Relaxed structures from a DFT study of an adlayer of Cp on Si-terminated NbSi2(10-12)

They can include metastable forms and reference structures, such as a clean host or a free molecule. Learned potentials proposed many of the starting structures, and made any amorphous part.

A slab (C5H5Nb36Si80), relaxed in rev-vdW-DF2 with the first 60 atoms held:
126
Lattice="14.3393 0 0 -1.4309 14.2677 0 0 0 27.5" pbc="T T F"
Si 10.837 1.617 6
Si 6.56 2.243 6.037
Si -0.275 5.184 6
Si 9.787 5.81 6.037
Si 2.952 8.751 6
Si 13.014 9.377 6.037
Si 6.179 12.318 6
Si 1.902 12.944 6.037
Si 13.782 0.504 6.487
Si 2.67 4.071 6.487
Si 5.897 7.638 6.487
Si 9.124 11.205 6.487
Nb 8.364 0.541 6.881
Si 4.105 1.081 6.863
Nb 11.592 4.108 6.881
Si 7.332 4.648 6.863
Nb 0.479 7.675 6.881
Si 10.559 8.215 6.863
Nb 3.706 11.241 6.881
Si -0.553 11.782 6.863
Nb 0.284 2.986 7.313
Nb 3.511 6.553 7.313
Nb 6.738 10.12 7.313
Nb 9.965 13.687 7.313
Nb 1.702 0.082 7.744
Nb 4.929 3.648 7.744
Nb 8.156 7.215 7.744
Nb 11.384 10.782 7.744
Si 9.119 3.031 7.763
Si 12.346 6.598 7.763
Si 1.234 10.165 7.763
Si 4.461 13.732 7.763
Si 12.238 1.901 8.138
Si 1.126 5.468 8.138
Si 4.353 9.035 8.138
Si 7.58 12.602 8.138
Si 6.803 2.023 8.588
Si 2.526 2.649 8.626
Si 10.03 5.59 8.588
Si 5.753 6.216 8.626
Si 13.257 9.157 8.588
Si 8.981 9.783 8.626
Si 2.145 12.724 8.588
Si 12.208 13.35 8.626
Si 9.748 0.911 9.076
Si 12.975 4.478 9.076
Si 1.863 8.045 9.076
Si 5.09 11.611 9.076
Nb 4.331 0.947 9.47
Si 0.071 1.487 9.451
Nb 7.558 4.514 9.47
Si 3.298 5.054 9.451
Nb 10.785 8.081 9.47
Si 6.525 8.621 9.451
Nb -0.327 11.648 9.47
Si 9.753 12.188 9.451
Nb 10.589 3.393 9.901
Nb -0.523 6.959 9.901
Nb 2.704 10.526 9.901
Nb 5.931 14.093 9.901
Nb 12.006 0.494 10.306
Si 5.086 3.423 10.318
Nb 0.9 4.065 10.316
Si 8.307 6.991 10.316
Nb 4.121 7.631 10.308
Si 11.538 10.555 10.318
Nb 7.347 11.193 10.307
Si 0.427 14.139 10.32
Si 8.22 2.304 10.71
Si 11.453 5.858 10.705
Si 0.337 9.443 10.729
Si 3.565 13.009 10.705
Si 1.726 6.629 11.132
Si 12.84 3.062 11.185
Si 9.176 9.564 11.236
Si 4.953 10.201 11.177
Si 12.401 13.137 11.249
Si 8.177 13.769 11.181
Si 2.726 2.432 11.262
Si 5.951 5.998 11.252
Si 5.709 1.325 11.703
Si 8.925 4.889 11.698
Si 12.186 8.46 11.748
Si 1.06 12.045 11.677
Nb 0.311 1.383 12.035
Nb 3.542 4.943 12.027
Nb 6.765 8.517 12.034
Nb 9.988 12.084 12.033
Si 10.456 1.877 12.213
Si 2.575 9.034 12.213
Si 5.807 12.601 12.211
Si 13.677 5.49 12.274
Nb 3.356 0.205 12.406
Nb 6.576 3.77 12.402
Nb 9.795 7.337 12.389
Nb 13.039 10.918 12.387
Nb 11.17 4.41 12.823
Si 12.282 0.199 12.95
Nb 7.961 0.876 12.86
Si 4.398 7.379 12.939
Nb 0.113 8.041 12.924
Si 7.619 10.924 12.944
Nb 3.309 11.595 12.854
Si 1.127 3.803 12.96
Si 4.217 2.635 13.204
Si 7.439 6.207 13.197
Si 10.602 9.795 13.199
Si -0.458 13.335 13.197
Si 1.794 6.204 13.484
Si 12.758 2.547 13.576
Si 8.908 3.284 13.588
Si 12.034 6.752 13.625
Si 4.941 9.762 13.576
Si 1.048 10.508 13.575
Si 8.136 13.289 13.577
Si 4.262 14.003 13.604
H 13.155 9.329 15.232
C 13.389 8.273 15.351
C 12.358 7.216 15.524
C 0.277 7.746 15.757
H 1.21 8.303 15.836
H 11.376 7.5 15.923
C 13.075 6.09 16.131
C 0.065 6.4 16.234
H 12.614 5.135 16.38
H 0.85 5.736 16.594

A slab (C5H5Nb36Si80), relaxed in rev-vdW-DF2 with the first 60 atoms held:
126
Lattice="14.3393 0 0 -1.4309 14.2677 0 0 0 27.5" pbc="T T F"
Si 10.837 1.617 6
Si 6.56 2.243 6.037
Si -0.275 5.184 6
Si 9.787 5.81 6.037
Si 2.952 8.751 6
Si 13.014 9.377 6.037
Si 6.179 12.318 6
Si 1.902 12.944 6.037
Si 13.782 0.504 6.487
Si 2.67 4.071 6.487
Si 5.897 7.638 6.487
Si 9.124 11.205 6.487
Nb 8.364 0.541 6.881
Si 4.105 1.081 6.863
Nb 11.592 4.108 6.881
Si 7.332 4.648 6.863
Nb 0.479 7.675 6.881
Si 10.559 8.215 6.863
Nb 3.706 11.241 6.881
Si -0.553 11.782 6.863
Nb 0.284 2.986 7.313
Nb 3.511 6.553 7.313
Nb 6.738 10.12 7.313
Nb 9.965 13.687 7.313
Nb 1.702 0.082 7.744
Nb 4.929 3.648 7.744
Nb 8.156 7.215 7.744
Nb 11.384 10.782 7.744
Si 9.119 3.031 7.763
Si 12.346 6.598 7.763
Si 1.234 10.165 7.763
Si 4.461 13.732 7.763
Si 12.238 1.901 8.138
Si 1.126 5.468 8.138
Si 4.353 9.035 8.138
Si 7.58 12.602 8.138
Si 6.803 2.023 8.588
Si 2.526 2.649 8.626
Si 10.03 5.59 8.588
Si 5.753 6.216 8.626
Si 13.257 9.157 8.588
Si 8.981 9.783 8.626
Si 2.145 12.724 8.588
Si 12.208 13.35 8.626
Si 9.748 0.911 9.076
Si 12.975 4.478 9.076
Si 1.863 8.045 9.076
Si 5.09 11.611 9.076
Nb 4.331 0.947 9.47
Si 0.071 1.487 9.451
Nb 7.558 4.514 9.47
Si 3.298 5.054 9.451
Nb 10.785 8.081 9.47
Si 6.525 8.621 9.451
Nb -0.327 11.648 9.47
Si 9.753 12.188 9.451
Nb 10.589 3.393 9.901
Nb -0.523 6.959 9.901
Nb 2.704 10.526 9.901
Nb 5.931 14.093 9.901
Nb 12.004 0.494 10.306
Si 5.088 3.423 10.322
Nb 0.896 4.073 10.321
Si 8.304 6.992 10.32
Nb 4.121 7.631 10.31
Si 11.531 10.564 10.318
Nb 7.347 11.195 10.307
Si 0.421 14.133 10.32
Si 8.22 2.307 10.712
Si 11.443 5.875 10.714
Si 0.339 9.441 10.719
Si 3.565 13.004 10.711
Si 2.742 2.418 11.225
Si 12.838 3.068 11.188
Si 1.748 6.695 11.202
Si 4.95 10.205 11.178
Si 12.4 13.129 11.246
Si 8.176 13.77 11.182
Si 5.952 5.995 11.251
Si 9.176 9.57 11.252
Si 5.709 1.324 11.704
Si 8.934 4.896 11.711
Si 12.165 8.474 11.699
Si 1.057 12.046 11.673
Nb 0.299 1.362 12.034
Nb 3.536 4.944 12.026
Nb 6.757 8.516 12.036
Nb 9.984 12.081 12.035
Si 10.461 1.897 12.209
Si 2.567 9.036 12.213
Si 5.803 12.604 12.214
Si 13.702 5.436 12.253
Nb 3.354 0.205 12.405
Nb 6.582 3.77 12.408
Nb 9.794 7.347 12.399
Nb 13.028 10.917 12.394
Si 12.272 0.202 12.947
Nb 7.963 0.887 12.864
Si 1.211 3.657 12.921
Nb 11.194 4.443 12.865
Si 4.389 7.356 12.945
Nb 0.069 8.035 12.921
Si 7.605 10.93 12.943
Nb 3.302 11.592 12.87
Si 4.198 2.633 13.207
Si 7.414 6.201 13.21
Si 10.656 9.766 13.207
Si -0.463 13.327 13.199
Si 12.094 6.857 13.526
Si 12.758 2.551 13.579
Si 8.918 3.293 13.603
Si 1.611 5.908 13.55
Si 4.933 9.747 13.57
Si 1.007 10.503 13.563
Si 8.144 13.301 13.578
Si 4.258 14.001 13.604
H 1.838 8.561 15.247
C 1.176 7.696 15.283
C 1.682 6.295 15.463
C -0.175 7.707 15.666
H 2.705 6.142 15.829
H -0.785 8.603 15.774
C 0.563 5.571 16.079
C -0.525 6.396 16.166
H 0.59 4.514 16.34
H 12.825 6.111 16.523

A slab (C5H5Nb36Si80), relaxed in rev-vdW-DF2 with the first 60 atoms held:
126
Lattice="14.3393 0 0 -1.4309 14.2677 0 0 0 27.5" pbc="T T F"
Si 10.837 1.617 6
Si 6.56 2.243 6.037
Si -0.275 5.184 6
Si 9.787 5.81 6.037
Si 2.952 8.751 6
Si 13.014 9.377 6.037
Si 6.179 12.318 6
Si 1.902 12.944 6.037
Si 13.782 0.504 6.487
Si 2.67 4.071 6.487
Si 5.897 7.638 6.487
Si 9.124 11.205 6.487
Nb 8.364 0.541 6.881
Si 4.105 1.081 6.863
Nb 11.592 4.108 6.881
Si 7.332 4.648 6.863
Nb 0.479 7.675 6.881
Si 10.559 8.215 6.863
Nb 3.706 11.241 6.881
Si -0.553 11.782 6.863
Nb 0.284 2.986 7.313
Nb 3.511 6.553 7.313
Nb 6.738 10.12 7.313
Nb 9.965 13.687 7.313
Nb 1.702 0.082 7.744
Nb 4.929 3.648 7.744
Nb 8.156 7.215 7.744
Nb 11.384 10.782 7.744
Si 9.119 3.031 7.763
Si 12.346 6.598 7.763
Si 1.234 10.165 7.763
Si 4.461 13.732 7.763
Si 12.238 1.901 8.138
Si 1.126 5.468 8.138
Si 4.353 9.035 8.138
Si 7.58 12.602 8.138
Si 6.803 2.023 8.588
Si 2.526 2.649 8.626
Si 10.03 5.59 8.588
Si 5.753 6.216 8.626
Si 13.257 9.157 8.588
Si 8.981 9.783 8.626
Si 2.145 12.724 8.588
Si 12.208 13.35 8.626
Si 9.748 0.911 9.076
Si 12.975 4.478 9.076
Si 1.863 8.045 9.076
Si 5.09 11.611 9.076
Nb 4.331 0.947 9.47
Si 0.071 1.487 9.451
Nb 7.558 4.514 9.47
Si 3.298 5.054 9.451
Nb 10.785 8.081 9.47
Si 6.525 8.621 9.451
Nb -0.327 11.648 9.47
Si 9.753 12.188 9.451
Nb 10.589 3.393 9.901
Nb -0.523 6.959 9.901
Nb 2.704 10.526 9.901
Nb 5.931 14.093 9.901
Nb 12.012 0.498 10.316
Si 5.08 3.424 10.316
Nb 0.894 4.064 10.308
Si 8.311 6.988 10.318
Nb 4.12 7.626 10.307
Si 11.539 10.572 10.32
Nb 7.348 11.195 10.306
Si 0.428 14.124 10.319
Si 8.226 2.291 10.704
Si 11.449 5.876 10.73
Si 0.338 9.442 10.705
Si 3.562 13.004 10.71
Si 12.837 3.062 11.133
Si 5.949 5.997 11.235
Si 1.726 6.634 11.177
Si 9.174 9.57 11.25
Si 4.949 10.203 11.181
Si 8.182 13.762 11.185
Si 2.724 2.43 11.251
Si 12.407 13.133 11.262
Si 5.698 1.322 11.698
Si 8.959 4.894 11.747
Si 12.172 8.478 11.678
Si 1.051 12.026 11.703
Nb 0.315 1.376 12.027
Nb 3.537 4.95 12.034
Nb 6.76 8.517 12.033
Nb 9.992 12.084 12.035
Si 13.687 5.467 12.213
Si 2.58 9.034 12.211
Si 5.798 12.578 12.213
Si 10.45 1.923 12.275
Nb 3.349 0.203 12.402
Nb 6.567 3.77 12.388
Nb 9.811 7.351 12.387
Nb 13.037 10.906 12.406
Nb 7.943 0.844 12.822
Si 1.171 3.812 12.939
Nb 11.224 4.474 12.925
Si 4.391 7.357 12.945
Nb 0.082 8.028 12.854
Si 7.624 10.9 12.95
Nb 3.303 11.577 12.86
Si 12.24 0.237 12.96
Si 4.212 2.64 13.197
Si 7.374 6.228 13.199
Si 10.654 9.769 13.197
Si -0.441 13.336 13.204
Si 12.909 2.639 13.485
Si 8.805 3.188 13.621
Si 1.715 6.196 13.576
Si 12.16 6.94 13.577
Si 4.909 9.722 13.577
Si 1.035 10.436 13.604
Si 8.101 13.248 13.576
Si 4.25 13.985 13.589
H 9.943 5.761 15.24
C 10.163 4.702 15.355
C 9.117 3.659 15.522
C 11.382 4.157 15.764
H 12.321 4.701 15.848
H 8.135 3.954 15.909
C 9.816 2.521 16.128
C 11.15 2.812 16.235
H 9.341 1.572 16.374
H 11.925 2.136 16.595

A slab (C5H5Nb36Si80), relaxed in rev-vdW-DF2 with the first 60 atoms held:
126
Lattice="14.3393 0 0 -1.4309 14.2677 0 0 0 27.5" pbc="T T F"
Si 10.837 1.617 6
Si 6.56 2.243 6.037
Si -0.275 5.184 6
Si 9.787 5.81 6.037
Si 2.952 8.751 6
Si 13.014 9.377 6.037
Si 6.179 12.318 6
Si 1.902 12.944 6.037
Si 13.782 0.504 6.487
Si 2.67 4.071 6.487
Si 5.897 7.638 6.487
Si 9.124 11.205 6.487
Nb 8.364 0.541 6.881
Si 4.105 1.081 6.863
Nb 11.592 4.108 6.881
Si 7.332 4.648 6.863
Nb 0.479 7.675 6.881
Si 10.559 8.215 6.863
Nb 3.706 11.241 6.881
Si -0.553 11.782 6.863
Nb 0.284 2.986 7.313
Nb 3.511 6.553 7.313
Nb 6.738 10.12 7.313
Nb 9.965 13.687 7.313
Nb 1.702 0.082 7.744
Nb 4.929 3.648 7.744
Nb 8.156 7.215 7.744
Nb 11.384 10.782 7.744
Si 9.119 3.031 7.763
Si 12.346 6.598 7.763
Si 1.234 10.165 7.763
Si 4.461 13.732 7.763
Si 12.238 1.901 8.138
Si 1.126 5.468 8.138
Si 4.353 9.035 8.138
Si 7.58 12.602 8.138
Si 6.803 2.023 8.588
Si 2.526 2.649 8.626
Si 10.03 5.59 8.588
Si 5.753 6.216 8.626
Si 13.257 9.157 8.588
Si 8.981 9.783 8.626
Si 2.145 12.724 8.588
Si 12.208 13.35 8.626
Si 9.748 0.911 9.076
Si 12.975 4.478 9.076
Si 1.863 8.045 9.076
Si 5.09 11.611 9.076
Nb 4.331 0.947 9.47
Si 0.071 1.487 9.451
Nb 7.558 4.514 9.47
Si 3.298 5.054 9.451
Nb 10.785 8.081 9.47
Si 6.525 8.621 9.451
Nb -0.327 11.648 9.47
Si 9.753 12.188 9.451
Nb 10.589 3.393 9.901
Nb -0.523 6.959 9.901
Nb 2.704 10.526 9.901
Nb 5.931 14.093 9.901
Nb 12.01 0.491 10.312
Si 5.097 3.435 10.331
Nb 0.892 4.063 10.304
Si 8.308 7.004 10.316
Nb 4.122 7.628 10.308
Si 11.542 10.56 10.32
Nb 7.351 11.196 10.316
Si 0.422 14.123 10.32
Si 8.222 2.277 10.732
Si 11.459 5.88 10.703
Si 0.333 9.443 10.71
Si 3.559 13.007 10.706
Si 2.712 2.424 11.215
Si 12.839 3.064 11.172
Si 5.947 5.986 11.245
Si 1.72 6.638 11.18
Si 9.188 9.563 11.236
Si 4.951 10.2 11.188
Si 8.179 13.791 11.187
Si 12.412 13.133 11.254
Si 5.727 1.344 11.717
Si 8.942 4.943 11.684
Si 12.159 8.462 11.708
Si 1.044 12.029 11.713
Nb 0.309 1.385 12.036
Nb 3.521 4.952 12.035
Nb 6.761 8.514 12.028
Nb 9.997 12.083 12.026
Si 10.47 1.892 12.212
Si 13.696 5.471 12.215
Si 2.574 9.026 12.205
Si 5.816 12.564 12.193
Nb 3.355 0.208 12.397
Nb 6.58 3.776 12.435
Nb 9.805 7.347 12.411
Nb 13.037 10.908 12.406
Nb 11.213 4.48 12.827
Si 1.159 3.798 12.938
Si 4.39 7.336 12.949
Nb 0.077 8.025 12.863
Nb 3.301 11.562 12.853
Si 12.277 0.239 12.957
Nb 7.983 0.881 12.952
Si 7.651 10.849 12.961
Si 4.126 2.662 13.167
Si 7.402 6.234 13.193
Si 10.643 9.783 13.204
Si -0.463 13.341 13.214
Si 8.125 13.179 13.533
Si 4.23 13.918 13.49
Si 12.848 2.638 13.567
Si 8.955 3.304 13.566
Si 1.681 6.169 13.576
Si 12.151 6.865 13.601
Si 4.868 9.675 13.58
Si 1.032 10.422 13.601
C 8.77 1.806 15.439
C 7.455 1.3 15.513
C 8.714 3.283 15.546
H 9.686 1.231 15.557
C 6.559 2.425 15.645
H 5.477 2.348 15.732
C 7.293 3.595 15.698
H 7.21 0.27 15.761
H 6.892 4.599 15.813
H 9.495 3.837 16.069

A slab (C10H10Nb36Si80), relaxed in rev-vdW-DF2 with the first 60 atoms held:
136
Lattice="14.3393 0 0 -1.4309 14.2677 0 0 0 27.5" pbc="T T F"
Si 10.837 1.617 6
Si 6.56 2.243 6.037
Si -0.275 5.184 6
Si 9.787 5.81 6.037
Si 2.952 8.751 6
Si 13.014 9.377 6.037
Si 6.179 12.318 6
Si 1.902 12.944 6.037
Si 13.782 0.504 6.487
Si 2.67 4.071 6.487
Si 5.897 7.638 6.487
Si 9.124 11.205 6.487
Nb 8.364 0.541 6.881
Si 4.105 1.081 6.863
Nb 11.592 4.108 6.881
Si 7.332 4.648 6.863
Nb 0.479 7.675 6.881
Si 10.559 8.215 6.863
Nb 3.706 11.241 6.881
Si -0.553 11.782 6.863
Nb 0.284 2.986 7.313
Nb 3.511 6.553 7.313
Nb 6.738 10.12 7.313
Nb 9.965 13.687 7.313
Nb 1.702 0.082 7.744
Nb 4.929 3.648 7.744
Nb 8.156 7.215 7.744
Nb 11.384 10.782 7.744
Si 9.119 3.031 7.763
Si 12.346 6.598 7.763
Si 1.234 10.165 7.763
Si 4.461 13.732 7.763
Si 12.238 1.901 8.138
Si 1.126 5.468 8.138
Si 4.353 9.035 8.138
Si 7.58 12.602 8.138
Si 6.803 2.023 8.588
Si 2.526 2.649 8.626
Si 10.03 5.59 8.588
Si 5.753 6.216 8.626
Si 13.257 9.157 8.588
Si 8.981 9.783 8.626
Si 2.145 12.724 8.588
Si 12.208 13.35 8.626
Si 9.748 0.911 9.076
Si 12.975 4.478 9.076
Si 1.863 8.045 9.076
Si 5.09 11.611 9.076
Nb 4.331 0.947 9.47
Si 0.071 1.487 9.451
Nb 7.558 4.514 9.47
Si 3.298 5.054 9.451
Nb 10.785 8.081 9.47
Si 6.525 8.621 9.451
Nb -0.327 11.648 9.47
Si 9.753 12.188 9.451
Nb 10.589 3.393 9.901
Nb -0.523 6.959 9.901
Nb 2.704 10.526 9.901
Nb 5.931 14.093 9.901
Nb 12.007 0.505 10.321
Si 5.078 3.436 10.315
Nb 0.893 4.063 10.307
Si 8.306 6.993 10.313
Nb 4.125 7.632 10.314
Si 11.528 10.563 10.312
Nb 7.345 11.198 10.306
Si 0.43 14.118 10.316
Si 8.217 2.312 10.709
Si 11.448 5.873 10.719
Si 0.342 9.425 10.704
Si 3.563 13.013 10.731
Si 4.952 10.194 11.133
Si 2.723 2.434 11.244
Si 12.86 3.124 11.198
Si 1.728 6.628 11.18
Si 9.174 9.563 11.242
Si 12.423 13.121 11.204
Si 8.184 13.767 11.183
Si 5.953 6.006 11.258
Si 5.715 1.349 11.684
Si 8.939 4.907 11.696
Si 12.159 8.475 11.665
Si 1.074 12.027 11.747
Nb 0.31 1.378 12.023
Nb 3.535 4.948 12.036
Nb 6.766 8.507 12.028
Nb 9.984 12.063 12.034
Si 10.473 1.87 12.245
Si 13.67 5.448 12.205
Si 5.804 12.595 12.207
Si 2.563 9.057 12.273
Nb 3.357 0.216 12.388
Nb 6.566 3.783 12.398
Nb 9.793 7.35 12.39
Nb 13.019 10.906 12.385
Nb 0.052 7.979 12.826
Si 12.34 0.082 12.922
Nb 7.97 0.883 12.858
Si 1.18 3.759 12.947
Nb 11.178 4.457 12.92
Si 7.629 10.916 12.941
Nb 3.338 11.606 12.925
Si 4.35 7.368 12.958
Si 4.181 2.632 13.206
Si 7.443 6.196 13.207
Si 10.656 9.761 13.193
Si -0.522 13.359 13.204
Si 12.716 2.335 13.544
Si 8.867 3.297 13.528
Si 5.013 9.765 13.485
Si 1.652 6.12 13.568
Si 12.106 6.927 13.551
Si 0.915 10.324 13.619
Si 8.116 13.274 13.578
Si 4.275 14.064 13.572
H 12.985 4.988 15.223
H 2.046 12.902 15.229
C 12.317 4.128 15.273
C 2.267 11.844 15.354
C 12.813 2.725 15.457
C 1.221 10.801 15.521
C 10.966 4.152 15.661
H 13.84 2.564 15.806
H 10.363 5.052 15.765
C 3.485 11.3 15.767
H 4.425 11.844 15.847
H 0.237 11.097 15.903
C 11.694 2.014 16.087
C 1.918 9.665 16.133
C 10.612 2.847 16.173
C 3.252 9.957 16.241
H 11.713 0.957 16.347
H 1.444 8.715 16.375
H 9.621 2.57 16.531
H 4.026 9.28 16.601

A slab (C10H10Nb36Si80), relaxed in rev-vdW-DF2 with the first 60 atoms held:
136
Lattice="14.3393 0 0 -1.4309 14.2677 0 0 0 27.5" pbc="T T F"
Si 10.837 1.617 6
Si 6.56 2.243 6.037
Si -0.275 5.184 6
Si 9.787 5.81 6.037
Si 2.952 8.751 6
Si 13.014 9.377 6.037
Si 6.179 12.318 6
Si 1.902 12.944 6.037
Si 13.782 0.504 6.487
Si 2.67 4.071 6.487
Si 5.897 7.638 6.487
Si 9.124 11.205 6.487
Nb 8.364 0.541 6.881
Si 4.105 1.081 6.863
Nb 11.592 4.108 6.881
Si 7.332 4.648 6.863
Nb 0.479 7.675 6.881
Si 10.559 8.215 6.863
Nb 3.706 11.241 6.881
Si -0.553 11.782 6.863
Nb 0.284 2.986 7.313
Nb 3.511 6.553 7.313
Nb 6.738 10.12 7.313
Nb 9.965 13.687 7.313
Nb 1.702 0.082 7.744
Nb 4.929 3.648 7.744
Nb 8.156 7.215 7.744
Nb 11.384 10.782 7.744
Si 9.119 3.031 7.763
Si 12.346 6.598 7.763
Si 1.234 10.165 7.763
Si 4.461 13.732 7.763
Si 12.238 1.901 8.138
Si 1.126 5.468 8.138
Si 4.353 9.035 8.138
Si 7.58 12.602 8.138
Si 6.803 2.023 8.588
Si 2.526 2.649 8.626
Si 10.03 5.59 8.588
Si 5.753 6.216 8.626
Si 13.257 9.157 8.588
Si 8.981 9.783 8.626
Si 2.145 12.724 8.588
Si 12.208 13.35 8.626
Si 9.748 0.911 9.076
Si 12.975 4.478 9.076
Si 1.863 8.045 9.076
Si 5.09 11.611 9.076
Nb 4.331 0.947 9.47
Si 0.071 1.487 9.451
Nb 7.558 4.514 9.47
Si 3.298 5.054 9.451
Nb 10.785 8.081 9.47
Si 6.525 8.621 9.451
Nb -0.327 11.648 9.47
Si 9.753 12.188 9.451
Nb 10.589 3.393 9.901
Nb -0.523 6.959 9.901
Nb 2.704 10.526 9.901
Nb 5.931 14.093 9.901
Nb 12.007 0.508 10.322
Si 5.071 3.43 10.316
Nb 0.891 4.064 10.308
Si 8.308 6.992 10.317
Nb 4.122 7.642 10.322
Si 11.525 10.564 10.316
Nb 7.345 11.197 10.308
Si 0.423 14.126 10.317
Si 8.217 2.307 10.714
Si 11.45 5.877 10.72
Si 0.332 9.441 10.714
Si 3.564 13.011 10.72
Si 2.722 2.426 11.239
Si 12.86 3.127 11.202
Si 5.969 5.993 11.219
Si 1.726 6.638 11.186
Si 9.177 9.559 11.239
Si 4.975 10.261 11.202
Si 12.424 13.126 11.219
Si 8.18 13.772 11.186
Si 5.712 1.349 11.679
Si 8.939 4.905 11.699
Si 12.166 8.483 11.679
Si 1.054 12.039 11.699
Nb 0.306 1.374 12.025
Nb 3.522 4.928 12.036
Nb 6.761 8.507 12.025
Nb 9.976 12.061 12.036
Si 10.47 1.871 12.248
Si 13.678 5.467 12.203
Si 2.585 9.005 12.248
Si 5.793 12.601 12.203
Nb 3.346 0.216 12.395
Nb 6.564 3.783 12.397
Nb 9.8 7.349 12.395
Nb 13.019 10.916 12.397
Si 12.324 0.085 12.922
Nb 7.961 0.88 12.872
Si 1.172 3.755 12.947
Nb 11.181 4.468 12.923
Si 4.439 7.219 12.922
Nb 0.076 8.014 12.872
Si 7.626 10.889 12.947
Nb 3.295 11.601 12.923
Si 4.176 2.625 13.206
Si 7.422 6.195 13.21
Si 10.63 9.759 13.206
Si -0.463 13.329 13.21
Si 12.716 2.336 13.546
Si 8.863 3.293 13.53
Si 4.831 9.47 13.546
Si 0.978 10.427 13.53
Si 1.642 6.116 13.571
Si 12.117 6.93 13.561
Si 8.096 13.25 13.571
Si 4.232 14.064 13.561
H 12.982 4.987 15.231
H 5.097 12.121 15.231
C 12.314 4.127 15.279
C 4.429 11.261 15.279
C 12.811 2.724 15.46
C 4.925 9.858 15.46
C 10.964 4.149 15.667
C 3.079 11.283 15.667
H 13.836 2.561 15.81
H 10.359 5.049 15.771
H 5.951 9.695 15.81
H 2.474 12.183 15.771
C 11.69 2.01 16.085
C 3.805 9.144 16.085
C 10.608 2.842 16.173
C 2.723 9.976 16.173
H 11.71 0.953 16.344
H 3.825 8.086 16.344
H 9.617 2.564 16.529
H 1.732 9.698 16.529

A slab (C10H10Nb36Si80), relaxed in rev-vdW-DF2 with the first 60 atoms held:
136
Lattice="14.3393 0 0 -1.4309 14.2677 0 0 0 27.5" pbc="T T F"
Si 10.837 1.617 6
Si 6.56 2.243 6.037
Si -0.275 5.184 6
Si 9.787 5.81 6.037
Si 2.952 8.751 6
Si 13.014 9.377 6.037
Si 6.179 12.318 6
Si 1.902 12.944 6.037
Si 13.782 0.504 6.487
Si 2.67 4.071 6.487
Si 5.897 7.638 6.487
Si 9.124 11.205 6.487
Nb 8.364 0.541 6.881
Si 4.105 1.081 6.863
Nb 11.592 4.108 6.881
Si 7.332 4.648 6.863
Nb 0.479 7.675 6.881
Si 10.559 8.215 6.863
Nb 3.706 11.241 6.881
Si -0.553 11.782 6.863
Nb 0.284 2.986 7.313
Nb 3.511 6.553 7.313
Nb 6.738 10.12 7.313
Nb 9.965 13.687 7.313
Nb 1.702 0.082 7.744
Nb 4.929 3.648 7.744
Nb 8.156 7.215 7.744
Nb 11.384 10.782 7.744
Si 9.119 3.031 7.763
Si 12.346 6.598 7.763
Si 1.234 10.165 7.763
Si 4.461 13.732 7.763
Si 12.238 1.901 8.138
Si 1.126 5.468 8.138
Si 4.353 9.035 8.138
Si 7.58 12.602 8.138
Si 6.803 2.023 8.588
Si 2.526 2.649 8.626
Si 10.03 5.59 8.588
Si 5.753 6.216 8.626
Si 13.257 9.157 8.588
Si 8.981 9.783 8.626
Si 2.145 12.724 8.588
Si 12.208 13.35 8.626
Si 9.748 0.911 9.076
Si 12.975 4.478 9.076
Si 1.863 8.045 9.076
Si 5.09 11.611 9.076
Nb 4.331 0.947 9.47
Si 0.071 1.487 9.451
Nb 7.558 4.514 9.47
Si 3.298 5.054 9.451
Nb 10.785 8.081 9.47
Si 6.525 8.621 9.451
Nb -0.327 11.648 9.47
Si 9.753 12.188 9.451
Nb 10.589 3.393 9.901
Nb -0.523 6.959 9.901
Nb 2.704 10.526 9.901
Nb 5.931 14.093 9.901
Nb 12.006 0.514 10.336
Si 5.072 3.429 10.316
Nb 0.893 4.064 10.306
Si 8.298 6.997 10.315
Nb 4.118 7.627 10.305
Si 11.536 10.565 10.318
Nb 7.348 11.206 10.319
Si 0.42 14.122 10.319
Si 8.217 2.312 10.718
Si 11.451 5.871 10.723
Si 0.338 9.439 10.712
Si 3.554 13.011 10.715
Si 2.727 2.435 11.244
Si 12.862 3.135 11.216
Si 5.948 5.998 11.245
Si 1.724 6.636 11.176
Si 9.195 9.549 11.207
Si 4.954 10.202 11.189
Si 12.426 13.118 11.217
Si 8.205 13.827 11.204
Si 5.704 1.345 11.701
Si 8.946 4.918 11.679
Si 12.174 8.481 11.662
Si 1.047 12.03 11.712
Nb 0.304 1.376 12.028
Nb 3.53 4.947 12.034
Nb 6.749 8.49 12.032
Nb 9.982 12.056 12.026
Si 10.439 1.884 12.241
Si 13.68 5.478 12.187
Si 2.575 9.032 12.206
Si 5.808 12.562 12.237
Nb 3.333 0.216 12.402
Nb 6.564 3.786 12.387
Nb 9.799 7.353 12.391
Nb 13.033 10.906 12.406
Si 12.339 0.074 12.943
Nb 7.947 0.89 12.915
Si 1.177 3.78 12.934
Nb 11.187 4.482 12.942
Si 4.383 7.333 12.945
Nb 0.073 8.022 12.87
Si 7.695 10.747 12.922
Nb 3.304 11.572 12.865
Si 4.183 2.632 13.215
Si 7.425 6.186 13.204
Si 10.644 9.755 13.2
Si -0.486 13.335 13.216
Si 8.855 3.362 13.531
Si 8.015 12.999 13.534
Si 4.2 13.981 13.513
Si 12.692 2.326 13.555
Si 1.701 6.172 13.567
Si 12.111 6.961 13.554
Si 4.864 9.677 13.578
Si 1.027 10.426 13.602
H 13.246 5.027 15.037
H 9.596 1.356 15.249
C 12.538 4.222 15.229
C 8.948 0.483 15.261
C 8.049 13.36 15.449
C 12.96 2.806 15.46
C 7.591 0.474 15.633
H 14.007 2.588 15.699
C 11.24 4.363 15.741
H 6.973 1.362 15.757
H 10.687 5.298 15.808
H 9.068 13.225 15.831
C 6.934 12.617 16.051
C 5.831 13.422 16.131
C 11.881 2.219 16.252
H 6.976 11.56 16.309
C 10.863 3.129 16.382
H 4.845 13.117 16.48
H 11.877 1.189 16.605
H 9.906 2.959 16.873
